Relaxed surfaces of C2Cd3O6 (R-3c)

Miller indices refer to the conventional cell with roughly a = 7.2 Å, c = 22.8 Å. A slab's termination, or an adsorbate's site, needn't be the most stable one. Unless it was free, the lattice is the bulk crystal's, which may come from another functional.

A (10-14) slab (12 C, 18 Cd and 36 O atoms), relaxed in r2SCAN with the first 24 atoms held:
66
Lattice="7.1506 0 0 0 10.9905 0 0 0 26.6414" pbc="T T F"
Cd 5.24 4.434 11.277
Cd 1.911 9.929 11.277
Cd 4.408 0.022 12.229
Cd 2.743 5.517 12.229
O 7.016 4.291 12.632
O 0.134 9.786 12.632
O 4.614 2.207 12.668
O 2.536 7.702 12.668
O 2.402 2.381 12.822
O 4.749 7.877 12.822
C 3.575 2.75 13.194
C 3.575 8.245 13.194
C 0 5.275 13.447
C 0 10.77 13.447
O 5.977 0.148 13.82
O 1.173 5.643 13.82
O 1.039 0.322 13.973
O 3.709 3.734 14.009
O 6.111 5.818 13.973
O 3.441 9.229 14.009
Cd 0.832 2.508 14.413
Cd 6.318 8.003 14.413
Cd 5.486 3.591 15.364
Cd 1.665 9.086 15.364
Cd 1.257 1.35 7.832
Cd 5.968 0.442 7.931
O 3.615 0.844 7.941
O 7.134 7.929 7.935
O 1.182 3.531 8.617
Cd 1.536 6.546 8.561
O 3.539 5.378 8.725
O 3.535 7.585 8.881
C 7.117 8.639 8.992
C 3.657 1.017 9.222
C 4.081 6.443 9.205
O 6.168 9.499 9.197
C 0.217 4.014 9.369
O 6.328 3.348 9.626
O 2.555 1.365 9.833
O 4.737 0.847 9.863
O 0.42 5.181 9.892
O 0.899 8.494 9.875
O 5.03 6.452 10.055
Cd 2.753 3.601 10.277
Cd 4.497 8.826 10.48
Cd 6.229 10.189 16.161
Cd 0.822 4.424 16.364
O 5.696 1.572 16.587
O 3.155 2.843 16.75
O 1.02 6.659 16.809
O 5.989 7.177 16.779
O 2.676 10.521 16.766
O 4.398 4.677 17.015
C 3.358 4.01 17.272
C 6.645 1.581 17.436
C 7.069 7.007 17.419
O 4.558 9.516 17.444
C 3.608 10.375 17.65
O 0.04 0.44 17.76
O 0.036 2.646 17.917
O 2.393 4.493 18.025
Cd 2.04 1.479 18.08
O 3.592 0.095 18.706
O 7.111 7.18 18.701
Cd 4.758 7.583 18.71
Cd 2.318 6.675 18.809

A (01-18) slab (20 C, 30 Cd and 60 O atoms), relaxed in r2SCAN with the first 44 atoms held:
110
Lattice="7.1506 0 0 0 18.0365 0 0 0 28.2361" pbc="T T F"
O 7.016 4.369 12.171
O 0.134 13.387 12.171
Cd 2.743 6.856 12.293
Cd 4.408 15.875 12.293
C 0 3.214 12.718
C 0 12.232 12.718
O 6.111 8.565 12.757
O 1.039 17.583 12.757
O 1.173 2.721 12.895
Cd 5.24 5.537 12.873
O 1.173 8.352 12.851
O 5.977 11.739 12.895
Cd 1.911 14.555 12.873
O 5.977 17.37 12.851
O 6.111 2.508 12.988
C 0 7.859 13.027
O 1.039 11.526 12.988
C 0 16.877 13.027
Cd 2.743 4.217 13.453
Cd 4.408 13.235 13.453
O 7.016 6.704 13.575
O 0.134 15.722 13.575
O 3.709 7.717 14.661
O 3.441 16.736 14.661
Cd 6.318 1.187 14.783
Cd 0.832 10.205 14.783
O 2.536 2.895 15.248
C 3.575 6.563 15.209
O 4.614 11.913 15.248
C 3.575 15.581 15.209
O 4.749 2.682 15.341
O 2.402 11.701 15.341
O 2.402 6.069 15.385
Cd 5.486 8.885 15.363
O 4.749 15.088 15.385
Cd 1.665 17.903 15.363
C 3.575 2.189 15.518
O 4.614 5.857 15.479
C 3.575 11.207 15.518
O 2.536 14.875 15.479
Cd 0.832 7.565 15.943
Cd 6.318 16.583 15.943
O 3.441 1.034 16.065
O 3.709 10.053 16.065
Cd 4.36 15.321 7.015
O 6.587 15.308 7.013
O 5.075 5.174 7.362
O 5.744 13.409 7.849
C 6.658 14.317 7.804
O 6.55 3.544 7.866
C 6.116 4.734 7.983
Cd 2.24 15.492 8.53
O 0.477 14.207 8.672
O 6.706 5.537 8.847
Cd 4.615 6.629 8.862
Cd 0.542 3.729 9.801
O 4.974 8.666 9.774
Cd 6.503 12.633 9.864
O 1.991 17.3 9.872
O 2.499 4.748 9.996
O 2.998 7.772 10.202
O 3.624 12.198 10.308
O 4.151 16.886 10.342
C 3.142 17.66 10.341
C 3.834 8.731 10.401
C 3.68 13.479 10.449
O 2.614 14.189 10.505
C 3.569 4.396 10.593
O 4.589 5.191 10.579
O 4.843 14.015 10.619
Cd 1.795 11.061 10.724
O 3.22 0.818 10.835
Cd 5.279 1.776 10.858
Cd 0.871 1.028 10.951
Cd 6.189 10.074 11.07
O 3.614 9.69 11.212
O 3.642 3.328 11.306
O 7.084 11.093 16.93
O 7.112 4.732 17.024
Cd 4.537 4.348 17.166
Cd 2.704 13.393 17.285
Cd 5.447 12.646 17.378
O 0.355 13.604 17.401
Cd 1.78 3.36 17.512
O 5.883 0.406 17.617
C 0.007 10.026 17.643
O 0.962 0.233 17.731
O 6.137 9.23 17.657
C 7.045 0.943 17.787
C 6.891 5.69 17.835
O 7.102 2.223 17.928
C 0.433 14.799 17.895
O 6.575 15.572 17.894
O 0.577 6.65 18.034
O 1.077 9.674 18.24
Cd 4.222 1.788 18.372
Cd 3.033 10.693 18.435
O 1.584 15.158 18.365
O 5.752 5.755 18.462
Cd 6.111 7.792 19.374
O 4.02 8.885 19.389
O 3.098 0.215 19.564
Cd 1.335 16.966 19.706
C 4.61 9.688 20.253
C 4.068 0.104 20.432
O 4.982 1.012 20.387
O 4.175 10.878 20.37
O 5.651 9.247 20.874
O 4.139 17.15 21.223
Cd 6.366 17.137 21.221

A (0001) slab (8 C, 12 Cd and 24 O atoms), relaxed in r2SCAN with the first 14 atoms held:
44
Lattice="7.1506 0 0 -3.5753 6.1926 0 0 0 27.485" pbc="T T F"
Cd 4.408 0.622 11.929
Cd 1.911 2.064 11.929
Cd 4.408 3.506 11.929
O 0.134 2.851 13.041
C 0 4.128 13.004
O -1.173 4.651 13.041
O 1.039 4.883 13.041
O 2.536 1.309 14.444
O 4.749 1.542 14.444
O 3.441 3.342 14.444
C 3.575 2.064 14.481
Cd -0.832 2.687 15.556
Cd 1.665 4.128 15.556
Cd -0.832 5.57 15.556
O -1.074 3.42 7.309
O 1.15 3.553 7.309
C 0 4.128 7.285
O -0.076 5.412 7.309
Cd -0.672 1.541 8.345
Cd 2.577 4.841 8.345
Cd -1.905 6.004 8.345
O 3.329 0.804 9.513
C 3.575 2.064 9.453
O 4.79 2.481 9.513
O 2.607 2.907 9.513
C 0 0 10.807
O 0.163 1.274 10.766
O -2.553 5.414 10.766
O 2.39 5.697 10.766
C 0 0 16.678
O 1.185 0.496 16.719
O 6.129 0.778 16.719
O 3.412 4.918 16.719
O 0.969 3.285 17.972
O -1.215 3.711 17.972
C 0 4.128 18.032
O 0.246 5.389 17.972
Cd 5.481 0.189 19.14
Cd 0.998 1.352 19.14
Cd 4.247 4.652 19.14
O 3.652 0.78 20.176
C 3.575 2.064 20.2
O 2.425 2.64 20.176
O 4.649 2.772 20.176
